Relaxed structures: Pm-3m YZn(100) on Fm-3m BaO(100)

5 cells of YZn(100) on 4 of BaO(100), with [02-1] along [011]; the film is strained by −1.8% and −1.8% in the plane and +1.8% along its normal. The learned potential PET-MAD placed the film on the substrate, for up to three pairs of terminations. DFT then relaxed up to 6 Å on each side of the interface, with the rest of the substrate held and the rest of the film rigid, and the same atoms of each slab alone.

The interface (28 Ba, 28 O, 20 Y and 20 Zn atoms), relaxed in r2SCAN+rVV10:
96
Lattice="7.8013 0 0 0 7.8013 0 0 0 46.08" pbc="T T F"
Ba -0.001 3.9 7.111
Ba 3.9 3.9 7.111
Ba -0.001 7.8 7.111
Ba 3.9 7.8 7.111
O 1.946 1.942 7.249
O 5.846 1.942 7.249
O 1.946 5.843 7.249
O 5.846 5.843 7.249
O 3.893 0.004 9.782
O 7.794 0.004 9.782
Ba 1.953 1.954 9.841
Ba 5.854 1.954 9.841
O 3.893 3.905 9.782
O 7.794 3.905 9.782
Ba 1.953 5.855 9.841
Ba 5.854 5.855 9.841
Ba 0 0 12.621
Ba 3.901 0 12.621
O 1.95 1.95 12.621
O 5.851 1.95 12.621
Ba 0 3.901 12.621
Ba 3.901 3.901 12.621
O 1.95 5.851 12.621
O 5.851 5.851 12.621
O 0 0 15.379
O 3.901 0 15.379
Ba 1.95 1.95 15.379
Ba 5.851 1.95 15.379
O 0 3.901 15.379
O 3.901 3.901 15.379
Ba 1.95 5.851 15.379
Ba 5.851 5.851 15.379
Ba 0 0 18.137
Ba 3.901 0 18.137
O 1.95 1.95 18.137
O 5.851 1.95 18.137
Ba 0 3.901 18.137
Ba 3.901 3.901 18.137
O 1.95 5.851 18.137
O 5.851 5.851 18.137
O 3.902 0 20.837
Ba 1.932 1.961 20.833
Ba 5.864 1.969 20.833
Ba 1.94 5.831 20.833
Ba 5.871 5.838 20.834
O 3.902 3.899 20.946
O 0.001 7.8 20.946
O 0.001 3.901 20.976
Ba 3.903 0.001 23.413
Ba 3.903 3.9 23.558
Ba 0.004 7.794 23.558
Ba 0.002 3.893 23.739
O 1.938 1.802 23.915
O 5.709 1.962 23.914
O 2.098 5.837 23.911
O 5.864 5.992 23.91
Y 1.811 1.43 26.095
Y 5.336 2.088 26.094
Y 2.47 5.708 26.091
Y 5.993 6.365 26.09
Y 0.001 3.903 27.245
Zn 3.904 7.798 27.858
Zn 7.153 1.093 27.999
Zn 2.81 3.248 27.997
Zn 4.992 4.549 27.994
Zn 0.653 6.712 27.992
Y 1.644 0.885 29.906
Y 4.792 2.258 29.905
Y 3.014 5.538 29.905
Y 6.165 6.908 29.904
Y 0.004 3.894 30.168
Zn 7.024 1.556 31.749
Zn 2.344 3.116 31.749
Zn 5.464 4.676 31.749
Zn 0.783 6.237 31.749
Zn 3.904 7.797 31.749
Y 1.564 0.776 33.557
Y 4.684 2.336 33.557
Y 0.003 3.896 33.557
Y 3.124 5.457 33.557
Y 6.244 7.017 33.557
Zn 7.028 1.557 35.358
Zn 2.347 3.117 35.358
Zn 5.467 4.678 35.358
Zn 0.786 6.238 35.358
Zn 3.907 7.798 35.358
Y 1.563 0.771 37.172
Y 4.683 2.331 37.172
Y 0.003 3.891 37.172
Y 3.123 5.451 37.172
Y 6.244 7.012 37.172
Zn 7.026 1.552 38.839
Zn 2.345 3.113 38.839
Zn 5.466 4.673 38.839
Zn 0.785 6.233 38.839
Zn 3.905 7.794 38.839

The strained slab of Pm-3m YZn(100) alone (20 Y and 20 Zn atoms), relaxed in r2SCAN+rVV10:
40
Lattice="7.8013 0 0 0 7.8013 0 0 0 25.6" pbc="T T F"
Y 1.571 0.772 6.683
Y 4.691 2.333 6.683
Y 0.011 3.893 6.683
Y 3.131 5.453 6.683
Y 6.252 7.013 6.683
Zn 7.032 1.552 8.323
Zn 2.351 3.113 8.323
Zn 5.472 4.673 8.323
Zn 0.791 6.233 8.323
Zn 3.911 7.794 8.323
Y 1.571 0.773 10.153
Y 4.691 2.333 10.153
Y 0.011 3.893 10.153
Y 3.131 5.453 10.153
Y 6.252 7.014 10.153
Zn 7.032 1.553 11.919
Zn 2.351 3.113 11.919
Zn 5.471 4.673 11.919
Zn 0.791 6.234 11.919
Zn 3.911 7.794 11.919
Y 1.571 0.773 13.727
Y 4.691 2.333 13.727
Y 0.01 3.893 13.727
Y 3.131 5.454 13.727
Y 6.251 7.014 13.727
Zn 7.035 1.554 15.528
Zn 2.354 3.114 15.528
Zn 5.474 4.675 15.528
Zn 0.794 6.235 15.528
Zn 3.914 7.795 15.528
Y 1.57 0.768 17.343
Y 4.691 2.328 17.343
Y 0.01 3.888 17.343
Y 3.13 5.449 17.343
Y 6.251 7.009 17.343
Zn 7.033 1.55 19.009
Zn 2.352 3.11 19.009
Zn 5.473 4.67 19.009
Zn 0.792 6.23 19.009
Zn 3.913 7.791 19.009

The interface (28 Ba, 28 O, 20 Y and 20 Zn atoms), relaxed in r2SCAN+rVV10:
96
Lattice="7.8013 0 0 0 7.8013 0 0 0 44.8" pbc="T T F"
Ba -0.001 3.9 6.595
Ba 3.9 3.9 6.595
Ba -0.001 7.8 6.595
Ba 3.9 7.8 6.595
O 1.946 1.942 6.734
O 5.846 1.942 6.734
O 1.946 5.843 6.734
O 5.846 5.843 6.734
O 3.893 0.004 9.267
O 7.794 0.004 9.267
Ba 1.953 1.954 9.325
Ba 5.854 1.954 9.325
O 3.893 3.905 9.267
O 7.794 3.905 9.267
Ba 1.953 5.855 9.325
Ba 5.854 5.855 9.325
Ba 0 0 12.105
Ba 3.901 0 12.105
O 1.95 1.95 12.105
O 5.851 1.95 12.105
Ba 0 3.901 12.105
Ba 3.901 3.901 12.105
O 1.95 5.851 12.105
O 5.851 5.851 12.105
O 0 0 14.863
O 3.901 0 14.863
Ba 1.95 1.95 14.863
Ba 5.851 1.95 14.863
O 0 3.901 14.863
O 3.901 3.901 14.863
Ba 1.95 5.851 14.863
Ba 5.851 5.851 14.863
Ba 0 0 17.622
Ba 3.901 0 17.622
O 1.95 1.95 17.622
O 5.851 1.95 17.622
Ba 0 3.901 17.622
Ba 3.901 3.901 17.622
O 1.95 5.851 17.622
O 5.851 5.851 17.622
Ba 5.818 5.873 20.302
O 0.022 0.011 20.418
O 3.886 0.057 20.422
Ba 1.96 1.952 20.446
Ba 5.834 1.964 20.39
O 0.028 3.909 20.374
Ba 1.988 5.877 20.387
O 3.867 3.872 20.452
O 5.772 5.862 22.785
Ba 7.764 4.006 23.012
O 5.857 2.066 23.137
Ba 7.735 7.736 23.119
O 1.843 1.892 23.248
O 2.03 5.901 23.163
Ba 3.971 0.006 23.256
Ba 3.974 3.989 23.251
Zn 6.024 2.12 25.131
Zn 1.991 5.84 25.142
Zn 1.629 1.927 25.235
Zn 0.155 4.296 26.066
Zn 6.457 7.45 26.054
Y 3.973 0.512 27.27
Y 5.527 5.043 27.383
Y 7.352 1.959 27.597
Y 2.544 3.627 27.589
Y 0.989 6.684 27.652
Zn 0.094 4.359 29.214
Zn 6.273 7.402 29.16
Zn 4.904 2.76 29.31
Zn 3.429 6.018 29.3
Zn 1.872 1.217 29.359
Y 4.119 0.456 31.08
Y 7.24 2.016 31.08
Y 2.559 3.576 31.08
Y 5.679 5.137 31.08
Y 0.999 6.697 31.08
Zn 1.779 1.236 32.887
Zn 4.899 2.796 32.887
Zn 0.218 4.357 32.887
Zn 3.339 5.917 32.887
Zn 6.46 7.477 32.887
Y 4.119 0.454 34.672
Y 7.239 2.014 34.672
Y 2.559 3.575 34.672
Y 5.679 5.135 34.672
Y 0.998 6.695 34.672
Zn 1.779 1.234 36.537
Zn 4.899 2.794 36.537
Zn 0.218 4.354 36.537
Zn 3.339 5.915 36.537
Zn 6.46 7.475 36.537
Y 4.118 0.448 38.215
Y 7.239 2.009 38.215
Y 2.558 3.569 38.215
Y 5.679 5.129 38.215
Y 0.998 6.689 38.215

The strained slab of Pm-3m YZn(100) alone (20 Y and 20 Zn atoms), relaxed in r2SCAN+rVV10:
40
Lattice="7.8013 0 0 0 7.8013 0 0 0 25.6" pbc="T T F"
Zn 1.746 1.316 6.514
Zn 4.867 2.876 6.514
Zn 0.186 4.436 6.514
Zn 3.307 5.997 6.514
Zn 6.427 7.557 6.514
Y 4.087 0.536 8.254
Y 7.207 2.096 8.254
Y 2.526 3.656 8.254
Y 5.647 5.216 8.254
Y 0.966 6.777 8.254
Zn 1.747 1.316 10.078
Zn 4.867 2.877 10.078
Zn 0.186 4.437 10.078
Zn 3.307 5.997 10.078
Zn 6.427 7.557 10.078
Y 4.087 0.536 11.873
Y 7.207 2.097 11.873
Y 2.526 3.657 11.873
Y 5.647 5.217 11.873
Y 0.966 6.777 11.873
Zn 1.746 1.317 13.681
Zn 4.867 2.877 13.681
Zn 0.186 4.437 13.681
Zn 3.307 5.997 13.681
Zn 6.427 7.558 13.681
Y 4.087 0.534 15.465
Y 7.207 2.095 15.465
Y 2.526 3.655 15.465
Y 5.647 5.215 15.465
Y 0.966 6.776 15.465
Zn 1.746 1.314 17.33
Zn 4.867 2.875 17.33
Zn 0.186 4.435 17.33
Zn 3.307 5.995 17.33
Zn 6.427 7.555 17.33
Y 4.086 0.529 19.009
Y 7.207 2.089 19.009
Y 2.526 3.649 19.009
Y 5.646 5.21 19.009
Y 0.966 6.77 19.009
